Relaxed structures from a DFT study of these cases:
- an O vacancy with 2 N in place of 2 O beside it near the interface of amorphous SiO2 on amorphous InGaZnO4 (model 2)
- an O vacancy near the interface of amorphous SiO2 on amorphous InGaZnO4 (model 2)

They can include metastable forms and reference structures, such as a clean host or a free molecule. Learned potentials proposed many of the starting structures, and made any amorphous part.

A periodic cell (Ga20In20N2O147Si35Zn20, charge +4), relaxed in HSE06:
244
Lattice="11 0 0 0 11 0 0 0 26.7144" pbc="T T T"
O 4.62 3.086 0.041
O 1.177 6.84 0.08
O 3.646 8.919 0.052
Zn 8.814 1.302 0.151
In 10.697 9.085 0.246
O 6.81 1.354 0.288
Zn 10.835 3.358 0.623
O 7.145 3.845 0.58
O 6.653 6.795 0.63
O 6.593 9.429 0.656
Ga 2.633 10.281 0.773
O 9.463 10.639 0.936
Zn 2.718 7.521 1.058
Zn 5.691 0.102 1.206
O 3.816 0.323 1.611
Zn 0.137 5.964 1.586
Zn 2.872 2.054 1.654
O 3.833 6.209 1.707
O 1.498 9.103 1.716
O 9.486 2.436 1.765
O 9.183 5.514 1.822
O 1.039 4.232 1.988
O 9.724 8.147 1.959
In 8.09 9.617 2.192
Zn 10.273 0.715 2.409
In 5.701 6.576 2.428
O 1.159 1.234 2.601
In 8.214 3.699 2.794
O 3.483 3.172 3.036
Ga 8.778 6.88 3.023
O 6.248 10.67 3.145
In 2.874 5.138 3.156
O 7.214 7.942 3.208
O 6.927 5.232 3.419
O 1.169 6.734 3.355
Ga 1.543 8.544 3.487
O 6.799 2.381 3.619
O 8.914 10.915 3.646
In 0.688 3.012 3.727
O 3.371 8.726 3.906
Ga 4.685 10.159 3.96
Zn 4.925 2.507 4.113
Zn 1.931 0.511 4.291
O 9.967 3.975 4.312
O 4.595 6.255 4.304
Ga 7.416 0.891 4.48
O 3.835 0.647 4.627
O 0.886 9.744 4.733
O 9.332 6.831 4.768
O 1.887 4.491 4.975
Ga 6.094 5.205 5.107
In 0.155 5.822 5.095
Zn 7.124 8.539 5.092
O 0.779 1.657 5.331
Ga 4.264 7.726 5.38
O 5.309 9.233 5.461
Zn 9.825 10.734 5.505
O 4.825 3.884 5.632
O 8.801 1.387 5.734
O 7.599 4.466 6.045
O 6.307 0.829 6.062
O 6.691 6.812 6.054
O 8.407 9.467 6.101
In 9.43 3.238 6.349
Ga 3.103 3.929 6.332
Ga 8.494 6.214 6.422
Ga 1.207 9.639 6.572
In 4.434 0.443 6.737
O 10.04 5.218 6.816
N 0.956 6.843 6.933
O 2.935 2.16 6.956
O 4.09 7.021 7.037
Ga 1.067 1.657 7.234
O 2.862 10.065 7.232
O 0.077 10.935 7.221
Zn 7.746 0.81 7.397
N 0.839 7.961 7.419
Zn 6.624 3.746 7.532
O 10.985 3.003 7.789
Ga 8.067 8.993 7.842
O 2.478 4.698 7.927
Zn 5.953 6.948 7.981
O 8.773 7.291 7.987
O 8.101 2.608 8.108
Zn 0.398 4.89 8.312
Ga 3.222 6.275 8.447
O 5.134 3.66 8.623
O 6.433 8.664 8.677
O 8.478 10.559 8.674
O 4.561 0.678 8.848
Zn 3.581 2.531 8.847
O 7.077 5.464 8.851
O 1.611 1.224 9.141
Zn 10.312 10.78 9.142
In 2.872 10.503 9.289
Ga 0.698 7.818 9.421
Ga 8.748 6.091 9.595
O 10.703 6.324 9.585
O 4.606 6.246 9.713
O 2.482 7.451 9.677
Ga 8.613 2.759 9.84
Ga 5.707 4.758 9.955
O 0.771 9.616 9.985
O 9.87 1.417 10.279
O 9.17 4.393 10.374
Ga 0.631 1.995 10.519
In 6.877 8.761 10.687
O 3.78 2.729 10.76
O 1.038 3.75 10.817
O 7.317 2.125 11.031
In 5.11 1.16 11.106
O 8.01 6.962 11.128
Ga 3.716 7.095 11.217
O 8.915 9.469 11.276
O 3.499 10.594 11.276
O 6.353 10.572 11.474
In 8.299 0.375 11.746
Ga 2.7 3.86 11.658
O 5.925 4.647 11.729
Zn 10.535 4.717 11.759
O 5.343 7.861 11.965
In 1.514 10.135 11.979
O 0.867 1.114 12.127
O 3.072 5.623 12.16
O 2.712 8.264 12.348
O 10.861 6.457 12.435
In 9.527 7.965 12.511
Zn 6.885 3.196 12.681
In 6.726 6.195 12.798
O 5.533 1.905 13.144
In 4.277 9.474 13.124
Zn 1.414 7.073 13.25
O 2.512 3.419 13.411
O 0.267 9.02 13.389
O 10.346 3.618 13.514
O 8.802 0.629 13.673
O 7.895 4.504 13.683
In 0.84 2.186 13.902
O 8.119 7.273 13.91
O 2.294 10.463 13.969
In 3.401 5.042 14.269
O 5.406 10.557 14.326
O 5.196 6.177 14.358
Si 5.333 1.136 14.58
Si 9.189 4.069 14.589
Si 0.971 9.854 14.653
O 10.928 0.041 15.036
O 2.075 6.49 15.048
O 8.93 9.296 15.01
Si 9.274 10.874 14.991
O 3.893 1.573 15.178
Si 8.06 7.996 15.377
O 8.767 2.819 15.496
O 3.918 8.201 15.485
O 6.426 1.666 15.652
O 1.453 2.563 15.749
O 9.746 5.159 15.667
Si 5.201 7.196 15.652
O 6.481 8.145 15.689
O 1.307 8.867 15.868
Si 2.982 2.452 16.146
Si 2.438 7.734 16.063
O 3.733 4.005 16.162
O 8.65 0.418 16.359
Si 7.86 1.818 16.369
O 8.681 7.24 16.633
O 4.986 6.216 16.906
Si 9.303 5.816 17.095
Si 4.558 4.74 17.419
O 3.04 1.928 17.646
O 2.585 7.452 17.617
O 5.842 3.898 17.784
O 7.801 2.303 17.898
O 8.21 4.924 17.87
O 10.48 6.13 18.149
O 0.664 0.731 18.422
Si 7.303 3.726 18.457
O 3.58 4.812 18.667
Si 1.933 1.721 18.791
Si 2.56 7.85 19.196
O 1.324 3.132 19.27
O 9.831 9.71 19.281
O 2.949 9.393 19.43
Si 10.808 10.986 19.591
Si 10.815 6.483 19.703
O 1.105 7.444 19.728
O 2.844 1.027 19.934
O 3.619 6.992 20.044
O 7.238 3.707 20.062
Si 3.738 5.397 20.177
O 9.867 1.055 20.39
O 0.062 5.088 20.504
O 9.676 7.361 20.457
Si 2.532 10.549 20.49
Si 9.272 8.915 20.617
O 0.937 10.457 20.641
Si 1.198 3.94 20.658
O 5.176 5.123 20.782
O 2.582 4.692 21.044
O 7.687 8.952 21.005
Si 6.452 4.338 21.327
Si 9.36 0.501 21.827
O 0.943 2.809 21.795
O 9.803 9.894 21.865
O 3.222 10.434 21.92
O 7.749 0.427 22.001
O 7.399 5.408 22.06
O 5.91 3.193 22.337
Si 7.254 9.887 22.276
O 5.667 9.747 22.401
O 10.009 1.434 22.975
Si 4.397 10.524 22.982
Si 0.432 2.175 23.163
O 4.863 1.002 23.418
O 9.527 4.765 23.413
Si 8.229 5.753 23.381
O 8.919 7.232 23.391
Si 5.292 2.532 23.647
O 7.877 9.546 23.76
O 1.328 1.106 24.037
O 3.909 3.239 24.211
O 0.481 3.373 24.254
O 3.819 9.767 24.305
O 0.781 5.929 24.351
Si 8.913 8.487 24.4
Si 10.687 4.737 24.495
O 7.367 5.535 24.706
O 6.368 2.708 24.863
O 3.032 7.232 24.913
O 10.33 8.971 24.98
Si 4.01 8.486 25.222
O 5.559 8.058 25.269
Si 1.914 6.194 25.445
Si 1.092 1.2 25.635
Si 3.376 3.386 25.71
O 8.192 7.99 25.826
O 2.642 4.806 25.919
O 10.14 4.75 26.053
O 10.683 1.762 26.183
O 2.308 2.211 26.281
O 1.325 10.747 26.341
Si 6.685 8.131 26.41
Si 6.236 2.793 26.473
In 8.168 5.479 26.544

A periodic cell (Ga20In20N2O147Si35Zn20, charge +4, net moment 2 μB), relaxed in HSE06:
244
Lattice="11 0 0 0 11 0 0 0 26.7144" pbc="T T T"
O 4.624 3.094 0.046
O 1.18 6.854 0.095
O 3.64 8.935 0.066
Zn 8.817 1.311 0.163
O 6.812 1.358 0.296
In 10.709 9.091 0.258
Zn 10.838 3.372 0.631
O 7.153 3.847 0.581
O 6.657 6.799 0.643
O 6.595 9.433 0.671
Ga 2.63 10.294 0.798
O 9.469 10.646 0.942
Zn 2.714 7.54 1.087
Zn 5.695 0.109 1.221
O 3.82 0.333 1.631
Zn 0.148 5.979 1.611
Zn 2.887 2.072 1.661
O 3.846 6.233 1.716
O 1.496 9.117 1.742
O 9.492 2.446 1.778
O 9.19 5.521 1.838
O 1.046 4.239 1.991
O 9.739 8.157 1.975
In 8.097 9.62 2.197
Zn 10.282 0.722 2.413
In 5.715 6.592 2.449
O 1.166 1.251 2.608
In 8.225 3.712 2.81
O 3.508 3.196 3.031
Ga 8.805 6.89 3.046
In 2.89 5.158 3.162
O 7.24 7.947 3.224
O 6.252 10.677 3.158
O 6.931 5.237 3.44
O 1.168 6.74 3.353
Ga 1.518 8.554 3.524
O 6.811 2.394 3.632
O 8.919 10.921 3.648
In 0.697 3.028 3.729
O 3.347 8.759 3.934
Ga 4.684 10.178 3.974
Zn 4.94 2.546 4.124
Zn 1.942 0.538 4.293
O 9.972 3.972 4.34
O 4.607 6.29 4.318
Ga 7.43 0.901 4.482
O 3.846 0.677 4.638
O 0.869 9.8 4.74
O 9.383 6.817 4.784
O 1.909 4.499 4.968
Ga 6.114 5.24 5.132
In 0.191 5.802 5.132
Zn 7.113 8.55 5.104
O 0.812 1.699 5.35
Ga 4.217 7.751 5.399
O 5.303 9.239 5.467
Zn 9.831 10.716 5.497
O 8.822 1.384 5.742
O 4.834 3.922 5.651
O 6.322 0.844 6.064
O 7.634 4.478 6.079
O 6.766 6.82 6.053
O 8.413 9.462 6.117
In 9.438 3.243 6.369
Ga 3.108 3.988 6.368
Ga 8.559 6.209 6.43
N 1.318 7.197 6.458
Ga 1.239 9.703 6.575
In 4.452 0.476 6.736
O 10.131 5.224 6.87
O 2.938 2.219 6.987
O 4.229 6.989 7.047
Ga 1.084 1.667 7.245
O 2.903 10.089 7.204
O 0.085 10.966 7.223
N 0.777 8.007 7.273
Zn 7.759 0.801 7.392
Zn 6.602 3.749 7.54
O 10.938 2.93 7.868
O 2.34 4.861 7.861
Ga 8.067 8.983 7.854
Zn 6.025 6.92 7.968
O 8.755 7.267 8.02
O 8.068 2.603 8.114
Ga 3.231 6.351 8.404
Zn 0.351 4.744 8.495
O 5.05 3.714 8.565
O 6.436 8.645 8.695
O 8.467 10.553 8.683
O 4.577 0.653 8.859
Zn 3.599 2.462 8.872
O 7.049 5.434 8.893
O 1.663 1.199 9.149
Zn 10.304 10.776 9.114
Ga 0.697 7.817 9.274
In 2.901 10.426 9.275
Ga 8.74 6.079 9.599
O 10.734 6.332 9.571
O 2.51 7.599 9.58
O 4.529 6.21 9.749
Ga 8.612 2.741 9.834
O 0.734 9.592 9.917
Ga 5.642 4.733 9.959
O 9.868 1.397 10.28
O 9.231 4.376 10.318
Ga 0.637 1.96 10.496
In 6.866 8.75 10.702
O 3.821 2.752 10.769
O 1.034 3.733 10.768
O 7.329 2.128 11.042
In 5.092 1.134 11.139
O 8.004 6.937 11.132
Ga 3.695 7.098 11.208
O 8.897 9.446 11.283
O 3.484 10.567 11.272
O 6.358 10.571 11.469
Ga 2.687 3.858 11.639
In 8.304 0.362 11.739
O 5.902 4.631 11.733
Zn 10.518 4.664 11.786
In 1.481 10.097 11.931
O 5.319 7.855 11.973
O 0.869 1.089 12.108
O 3.016 5.628 12.157
O 2.671 8.243 12.325
O 10.822 6.397 12.475
In 9.519 7.931 12.497
Zn 6.878 3.186 12.683
In 6.711 6.181 12.792
O 5.531 1.895 13.159
Zn 1.411 7.005 13.217
In 4.224 9.447 13.152
O 2.494 3.399 13.386
O 0.239 9.008 13.352
O 10.337 3.567 13.518
O 8.78 0.61 13.676
O 7.907 4.499 13.661
In 0.843 2.137 13.899
O 8.096 7.273 13.901
O 2.274 10.435 13.938
In 3.391 5.006 14.265
O 5.387 10.537 14.316
O 5.183 6.149 14.351
Si 5.323 1.112 14.588
Si 9.183 4.049 14.587
Si 0.949 9.825 14.618
O 10.922 0.025 15.013
O 2.066 6.456 15.037
O 8.924 9.28 15.031
Si 9.264 10.858 14.99
O 3.877 1.551 15.175
Si 8.042 7.981 15.372
O 3.897 8.181 15.449
O 8.722 2.817 15.496
Si 5.184 7.179 15.637
O 6.407 1.622 15.675
O 1.451 2.554 15.741
O 9.75 5.136 15.664
O 6.46 8.132 15.68
O 1.282 8.833 15.829
Si 2.418 7.709 16.04
Si 2.976 2.433 16.149
O 3.732 3.983 16.159
O 8.661 0.414 16.363
Si 7.845 1.799 16.38
O 8.652 7.206 16.622
O 4.962 6.208 16.896
Si 9.303 5.797 17.09
Si 4.555 4.728 17.414
O 3.034 1.914 17.649
O 2.574 7.455 17.598
O 5.851 3.901 17.771
O 7.787 2.282 17.91
O 8.229 4.895 17.879
O 10.478 6.136 18.138
O 0.661 0.726 18.427
Si 7.303 3.713 18.462
O 3.583 4.793 18.666
Si 1.93 1.713 18.8
Si 2.557 7.849 19.18
O 1.326 3.127 19.275
O 9.823 9.71 19.286
O 2.948 9.391 19.418
Si 10.807 10.981 19.598
Si 10.813 6.484 19.695
O 1.104 7.442 19.717
O 2.843 1.02 19.942
O 3.621 6.988 20.017
O 7.227 3.702 20.066
Si 3.739 5.394 20.172
O 9.875 1.055 20.399
O 0.06 5.087 20.493
O 9.676 7.361 20.455
Si 2.533 10.538 20.49
Si 9.271 8.915 20.624
O 0.939 10.443 20.641
Si 1.196 3.942 20.66
O 5.175 5.13 20.783
O 2.579 4.699 21.041
O 7.688 8.95 21.019
Si 6.448 4.342 21.333
Si 9.365 0.501 21.836
O 0.943 2.817 21.802
O 9.806 9.894 21.87
O 3.226 10.414 21.918
O 7.753 0.429 22.007
O 7.4 5.408 22.065
O 5.904 3.2 22.343
Si 7.258 9.89 22.288
O 5.671 9.751 22.416
O 10.014 1.436 22.982
Si 4.395 10.525 22.988
Si 0.434 2.182 23.173
O 4.848 1.011 23.41
O 9.532 4.775 23.417
Si 8.229 5.757 23.389
O 8.914 7.238 23.399
Si 5.285 2.537 23.652
O 7.883 9.555 23.772
O 1.331 1.115 24.049
O 3.907 3.248 24.219
O 0.483 3.383 24.26
O 3.818 9.777 24.315
O 0.783 5.938 24.366
Si 8.914 8.49 24.413
Si 10.688 4.747 24.503
O 7.369 5.536 24.714
O 6.364 2.703 24.866
O 3.031 7.245 24.925
O 10.332 8.97 24.993
Si 4.006 8.499 25.238
O 5.555 8.068 25.285
Si 1.916 6.206 25.461
Si 1.095 1.209 25.647
Si 3.378 3.398 25.72
O 8.19 7.993 25.836
O 2.646 4.818 25.931
O 10.138 4.757 26.059
O 10.685 1.772 26.193
O 2.311 2.222 26.291
Si 6.684 8.135 26.423
O 1.329 10.758 26.356
Si 6.239 2.797 26.477
In 8.171 5.487 26.554

A periodic cell (Ga20In20N2O147Si35Zn20, charge +3, net moment 1 μB), relaxed in HSE06:
244
Lattice="11 0 0 0 11 0 0 0 26.7144" pbc="T T T"
O 4.595 3.153 0.013
O 3.574 8.965 0.031
Zn 8.771 1.401 0.137
O 1.251 6.911 0.078
In 10.631 9.214 0.181
O 6.766 1.41 0.297
Zn 10.832 3.396 0.606
O 7.129 3.892 0.568
O 6.706 6.866 0.658
O 6.555 9.486 0.667
Ga 2.557 10.312 0.786
O 9.392 10.746 0.904
Zn 5.643 0.139 1.185
Zn 2.779 7.589 1.165
O 3.782 0.407 1.498
Zn 0.172 5.981 1.475
Zn 2.856 2.109 1.588
O 3.907 6.16 1.586
O 1.247 9.271 1.621
O 9.464 2.511 1.74
O 9.193 5.545 1.785
O 9.591 8.245 1.82
O 1.053 4.24 1.958
In 8.05 9.72 2.21
Zn 10.268 0.776 2.361
In 5.661 6.7 2.448
O 1.154 1.282 2.575
In 8.184 3.748 2.794
Ga 8.755 6.979 2.883
O 3.541 3.174 2.966
In 2.946 5.124 3.056
O 1.243 6.807 3.098
O 3.392 8.885 3.076
O 7.184 7.999 3.208
O 6.23 10.691 3.196
O 6.869 5.276 3.415
Ga 1.554 8.644 3.358
O 8.949 0.01 3.638
O 6.816 2.409 3.66
In 0.717 3.019 3.717
Ga 4.558 10.133 3.805
Zn 4.928 2.53 4.107
Zn 1.939 0.543 4.263
O 10.005 4.015 4.296
O 4.477 6.326 4.29
Ga 7.406 0.894 4.52
O 3.843 0.675 4.569
O 9.482 6.89 4.553
O 1.019 9.784 4.703
In 0.333 5.881 4.845
O 1.944 4.453 4.881
Ga 6.037 5.286 5.09
Zn 6.806 8.642 5.06
O 0.726 1.629 5.331
O 4.902 9.091 5.329
Ga 3.834 7.58 5.537
Zn 9.871 10.864 5.486
O 4.823 3.967 5.613
O 8.794 1.48 5.758
N 1.824 7.233 5.865
O 8.156 9.694 5.912
O 7.716 4.548 6.04
O 6.775 6.854 5.961
O 6.294 0.858 6.111
Ga 8.57 6.293 6.082
In 9.511 3.334 6.306
Ga 3.113 4.084 6.384
O 10.28 5.476 6.625
Ga 1.311 9.623 6.576
In 4.4 0.546 6.705
O 2.936 2.285 6.897
N 1.262 7.779 6.983
O 4.357 6.798 7.118
Ga 1.096 1.621 7.221
O 2.905 10.208 7.2
O 0.091 10.849 7.199
Zn 7.779 0.91 7.402
O 9.039 7.55 7.514
Zn 6.739 3.861 7.574
Ga 8.074 9.124 7.643
O 10.982 2.994 7.737
Ga 10.745 6.903 7.773
O 2.33 5.019 7.873
Zn 6.125 6.814 7.932
O 8.177 2.682 8.161
O 5.153 3.554 8.479
Ga 3.217 6.552 8.503
O 6.619 8.532 8.62
O 8.541 10.58 8.623
Zn 3.571 2.394 8.849
Zn 0.659 4.428 8.842
O 4.562 0.606 8.91
O 7.114 5.424 8.933
O 1.763 1.402 9.066
Zn 10.363 10.572 9.245
O 10.505 6.006 9.325
In 2.939 10.187 9.327
O 3.05 8.035 9.622
Ga 8.636 2.6 9.901
Ga 8.7 5.695 9.868
O 4.344 5.944 9.87
Ga 5.395 4.463 10.043
O 0.958 9.948 10.089
O 9.905 1.314 10.32
Ga 0.687 1.876 10.478
In 7.048 8.631 10.609
O 4.011 3.028 10.711
O 1.071 3.733 10.72
O 9.171 4.133 10.717
In 5.179 1.136 11.009
O 7.294 1.935 11.022
O 8.137 6.856 11.195
Ga 3.768 7.193 11.211
O 8.995 9.385 11.245
O 3.621 10.721 11.354
O 6.359 10.387 11.513
Ga 2.724 3.974 11.616
O 6.114 4.553 11.703
In 8.331 0.246 11.786
O 5.504 7.751 11.881
Zn 10.598 4.535 12.04
In 1.646 10.187 12.049
O 0.961 1.181 12.104
O 2.998 5.745 12.2
O 10.986 6.359 12.427
In 9.664 7.875 12.482
O 2.904 8.398 12.473
Zn 6.947 3.09 12.713
In 6.784 6.093 12.83
In 4.709 9.544 12.832
O 5.534 1.83 13.086
Zn 1.539 7.126 13.19
O 2.547 3.451 13.341
O 0.305 9.024 13.413
O 10.436 3.406 13.648
O 8.592 0.443 13.751
O 7.978 4.339 13.768
O 8.217 7.165 13.884
In 1.087 1.995 13.974
O 1.992 10.855 14.087
In 3.352 5.064 14.295
O 5.187 6.157 14.342
O 5.326 10.564 14.415
Si 5.294 1.153 14.563
Si 9.262 3.881 14.688
Si 0.844 9.927 14.715
O 3.869 1.666 15.14
O 2.067 6.532 15.066
O 8.983 9.142 15.116
Si 9.111 10.749 15.088
O 10.725 10.996 15.202
Si 8.075 7.851 15.361
O 3.936 8.213 15.523
O 6.364 1.769 15.62
O 8.826 2.651 15.625
Si 5.202 7.211 15.616
O 6.501 8.133 15.557
O 9.816 5.012 15.728
O 1.522 2.727 15.781
O 1.346 8.935 15.869
Si 2.452 7.782 16.063
Si 3.039 2.536 16.187
O 3.817 4.061 16.184
O 8.361 0.246 16.41
Si 7.762 1.737 16.42
O 8.542 7.016 16.631
O 5.067 6.272 16.914
Si 9.35 5.702 17.125
Si 4.634 4.809 17.433
O 2.579 7.492 17.625
O 3.106 1.958 17.665
O 5.921 3.981 17.812
O 7.687 2.192 17.96
O 8.395 4.743 17.988
O 10.514 6.205 18.121
O 0.696 0.794 18.399
Si 7.336 3.659 18.518
O 3.63 4.867 18.661
Si 1.966 1.775 18.788
O 1.361 3.198 19.239
Si 2.573 7.906 19.194
O 9.842 9.774 19.233
O 2.963 9.45 19.432
Si 10.821 0.048 19.554
Si 10.83 6.553 19.682
O 1.118 7.511 19.741
O 2.849 1.081 19.953
O 3.636 7.049 20.041
O 7.237 3.668 20.117
Si 3.762 5.455 20.171
O 9.874 1.124 20.335
O 9.678 7.43 20.418
O 0.073 5.15 20.472
Si 2.528 10.598 20.493
Si 1.211 4.006 20.627
Si 9.27 8.986 20.569
O 0.932 10.508 20.614
O 5.199 5.174 20.771
O 7.681 9.025 20.936
O 2.594 4.753 21.024
Si 6.455 4.374 21.342
Si 9.346 0.581 21.771
O 0.933 2.874 21.751
O 9.787 9.974 21.815
O 7.732 0.505 21.916
O 3.184 10.478 21.937
O 7.403 5.454 22.052
Si 7.233 9.966 22.2
O 5.897 3.246 22.35
O 5.645 9.822 22.306
O 9.98 1.526 22.916
Si 4.393 10.572 22.964
Si 0.409 2.258 23.125
O 8.871 7.325 23.349
O 4.866 1.047 23.395
O 9.537 4.869 23.401
Si 8.224 5.832 23.373
Si 5.28 2.575 23.65
O 7.836 9.639 23.689
O 1.3 1.186 23.984
O 3.894 3.281 24.183
O 0.474 3.461 24.205
O 3.861 9.82 24.297
O 0.78 6.022 24.352
Si 8.866 8.586 24.354
Si 10.696 4.827 24.484
O 7.371 5.601 24.701
O 3.04 7.294 24.836
O 6.356 2.752 24.862
O 10.284 9.083 24.912
Si 3.993 8.538 25.225
O 5.536 8.09 25.304
Si 1.937 6.281 25.431
Si 1.074 1.272 25.587
Si 3.358 3.453 25.679
O 8.159 8.101 25.778
O 2.648 4.877 25.869
O 10.15 4.819 26.041
O 10.659 1.833 26.134
O 2.273 2.3 26.233
O 1.33 10.829 26.263
Si 6.679 8.191 26.424
Si 6.205 2.847 26.473
In 8.16 5.521 26.543

A periodic cell (Ga20In20N2O147Si35Zn20, charge +2), relaxed in HSE06:
244
Lattice="11 0 0 0 11 0 0 0 26.7144" pbc="T T T"
O 4.588 3.121 0.011
O 1.193 6.896 0.082
O 3.52 8.936 0.101
Zn 8.761 1.333 0.153
In 10.669 9.122 0.249
O 6.747 1.359 0.289
Zn 10.824 3.343 0.593
O 7.121 3.845 0.559
O 6.703 6.819 0.649
O 6.55 9.448 0.69
Ga 2.517 10.267 0.928
O 9.413 10.684 0.906
Zn 5.637 0.103 1.229
Zn 2.637 7.599 1.307
Zn 0.156 5.919 1.489
O 3.778 0.372 1.559
Zn 2.853 2.078 1.612
O 3.879 6.199 1.567
O 9.46 2.456 1.723
O 9.197 5.482 1.775
O 9.546 8.165 1.811
O 1.238 9.202 1.774
O 1.062 4.168 1.925
In 8.058 9.67 2.219
Zn 10.288 0.731 2.355
In 5.659 6.668 2.427
O 1.166 1.253 2.6
In 8.227 3.7 2.829
O 3.598 3.171 2.935
Ga 8.722 6.899 2.895
In 2.962 5.101 3.023
O 1.267 6.735 3.025
O 7.175 7.966 3.212
O 3.338 8.884 3.24
O 6.223 10.668 3.213
O 6.939 5.277 3.403
O 8.938 10.993 3.61
O 6.838 2.384 3.681
In 0.726 3.013 3.717
Ga 1.536 8.541 3.67
Ga 4.562 10.131 3.87
Zn 4.948 2.524 4.116
O 4.541 6.284 4.244
Zn 1.929 0.533 4.316
O 9.992 3.965 4.282
Ga 7.426 0.856 4.531
O 9.512 6.847 4.538
O 3.841 0.69 4.594
O 0.838 9.89 4.786
O 1.972 4.442 4.856
In 0.413 5.915 4.859
Ga 6.08 5.278 5.078
Zn 6.813 8.608 5.067
O 0.742 1.676 5.362
Ga 3.829 7.553 5.444
O 4.934 9.07 5.364
Zn 9.932 10.811 5.43
O 4.857 3.965 5.609
N 1.859 7.401 5.6
O 8.836 1.421 5.761
O 8.179 9.679 5.883
O 7.769 4.526 6.037
O 6.817 6.825 5.971
O 6.312 0.845 6.12
Ga 8.618 6.271 6.086
In 9.546 3.289 6.292
Ga 3.142 4.124 6.383
O 10.35 5.466 6.613
Ga 1.288 9.589 6.636
In 4.41 0.597 6.718
O 2.949 2.325 6.913
O 4.333 6.785 7.043
N 1.449 7.747 7.039
Ga 1.116 1.612 7.241
O 2.852 10.337 7.199
O 0.099 10.866 7.272
Zn 7.806 0.887 7.4
O 9.123 7.559 7.474
Zn 6.763 3.881 7.571
Ga 8.109 9.103 7.608
Ga 10.843 6.92 7.726
O 10.971 2.966 7.778
O 2.314 5.05 7.83
Zn 6.043 6.82 7.924
O 8.175 2.671 8.148
Ga 3.035 6.77 8.319
O 5.172 3.595 8.47
O 6.649 8.515 8.58
O 8.523 10.549 8.638
Zn 3.578 2.465 8.839
Zn 0.674 4.45 8.796
O 4.577 0.67 8.916
O 7.119 5.464 8.915
O 1.789 1.432 9.099
Zn 10.359 10.601 9.227
O 10.533 6.044 9.295
In 2.911 10.299 9.326
O 3.074 8.172 9.579
O 4.269 6.036 9.739
Ga 8.72 5.753 9.82
Ga 8.633 2.647 9.884
Ga 5.345 4.58 9.993
O 0.94 9.998 10.117
O 9.886 1.348 10.324
Ga 0.672 1.909 10.474
In 7.074 8.693 10.556
O 4 3.099 10.695
O 1.051 3.769 10.71
O 9.158 4.187 10.693
In 5.183 1.206 10.981
O 7.294 1.994 11.023
Ga 3.768 7.248 11.11
O 8.156 6.904 11.167
O 8.994 9.429 11.26
O 3.614 10.812 11.362
O 6.364 10.441 11.471
Ga 2.705 4.035 11.587
O 6.063 4.638 11.67
In 8.336 0.3 11.773
O 5.512 7.798 11.818
Zn 10.588 4.577 12.009
O 0.934 1.221 12.108
In 1.649 10.232 12.054
O 3.011 5.803 12.157
O 10.988 6.393 12.428
O 2.916 8.442 12.429
In 9.669 7.911 12.47
Zn 6.914 3.171 12.665
In 6.774 6.168 12.778
In 4.722 9.59 12.763
O 5.529 1.886 13.073
Zn 1.564 7.167 13.14
O 2.527 3.515 13.321
O 0.311 9.051 13.42
O 10.411 3.442 13.625
O 8.583 0.426 13.748
O 7.955 4.39 13.748
O 8.204 7.208 13.874
In 1.076 2.049 13.957
O 1.98 10.898 14.092
In 3.368 5.115 14.256
O 5.19 6.212 14.33
O 5.303 10.598 14.372
Si 5.276 1.185 14.534
Si 9.233 3.909 14.662
Si 0.843 9.959 14.719
O 2.077 6.573 15.036
O 3.85 1.704 15.111
Si 9.109 10.756 15.09
O 10.718 0.017 15.216
O 9 9.148 15.154
Si 8.075 7.866 15.363
O 6.334 1.776 15.619
O 8.787 2.672 15.588
Si 5.203 7.244 15.62
O 3.94 8.248 15.555
O 6.505 8.162 15.579
O 9.797 5.013 15.728
O 1.504 2.755 15.775
O 1.354 8.971 15.875
Si 2.448 7.805 16.056
Si 3.023 2.563 16.169
O 3.802 4.087 16.169
O 8.348 0.266 16.402
Si 7.741 1.752 16.398
O 8.536 7.017 16.63
O 5.066 6.285 16.907
Si 9.335 5.7 17.126
Si 4.623 4.823 17.419
O 3.094 1.961 17.642
O 2.551 7.476 17.616
O 5.905 3.987 17.803
O 7.677 2.203 17.94
O 8.373 4.754 17.996
O 10.502 6.183 18.131
O 0.705 0.763 18.407
Si 7.317 3.66 18.513
O 3.624 4.864 18.654
Si 1.978 1.747 18.782
Si 2.56 7.882 19.186
O 1.368 3.162 19.254
O 9.861 9.739 19.252
O 2.951 9.425 19.423
Si 10.832 0.021 19.569
Si 10.826 6.518 19.692
O 1.113 7.48 19.749
O 2.879 1.047 19.931
O 3.63 7.033 20.034
O 7.214 3.647 20.113
Si 3.761 5.44 20.168
O 9.877 1.094 20.342
O 9.678 7.397 20.435
O 0.079 5.112 20.476
Si 2.547 10.574 20.496
Si 1.219 3.968 20.643
Si 9.279 8.956 20.59
O 0.95 10.504 20.633
O 5.199 5.169 20.77
O 2.6 4.728 21.024
O 7.691 9.002 20.965
Si 6.444 4.353 21.349
Si 9.358 0.551 21.785
O 0.96 2.831 21.768
O 9.807 9.947 21.825
O 7.744 0.476 21.933
O 3.216 10.434 21.931
O 7.408 5.42 22.055
Si 7.248 9.939 22.238
O 5.867 3.229 22.35
O 5.663 9.786 22.372
O 10.001 1.493 22.924
Si 4.391 10.533 23.002
Si 0.434 2.213 23.148
O 4.847 1.025 23.394
O 9.555 4.843 23.384
Si 8.237 5.799 23.376
O 8.872 7.298 23.358
Si 5.258 2.552 23.656
O 7.883 9.625 23.712
O 1.309 1.132 24.015
O 3.873 3.258 24.193
O 0.49 3.429 24.207
O 3.834 9.803 24.335
O 0.787 5.987 24.357
Si 8.883 8.546 24.387
Si 10.704 4.792 24.482
O 7.385 5.552 24.698
O 6.342 2.716 24.858
O 3.014 7.287 24.869
O 10.299 9.012 24.967
O 5.497 8.085 25.343
Si 3.95 8.533 25.299
Si 1.92 6.265 25.462
Si 1.079 1.21 25.624
Si 3.341 3.428 25.696
O 8.133 8.06 25.777
O 2.633 4.854 25.891
O 10.142 4.769 26.027
O 10.653 1.78 26.122
O 2.268 2.264 26.248
O 1.335 10.786 26.342
Si 6.664 8.159 26.438
Si 6.196 2.802 26.473
In 8.158 5.472 26.551
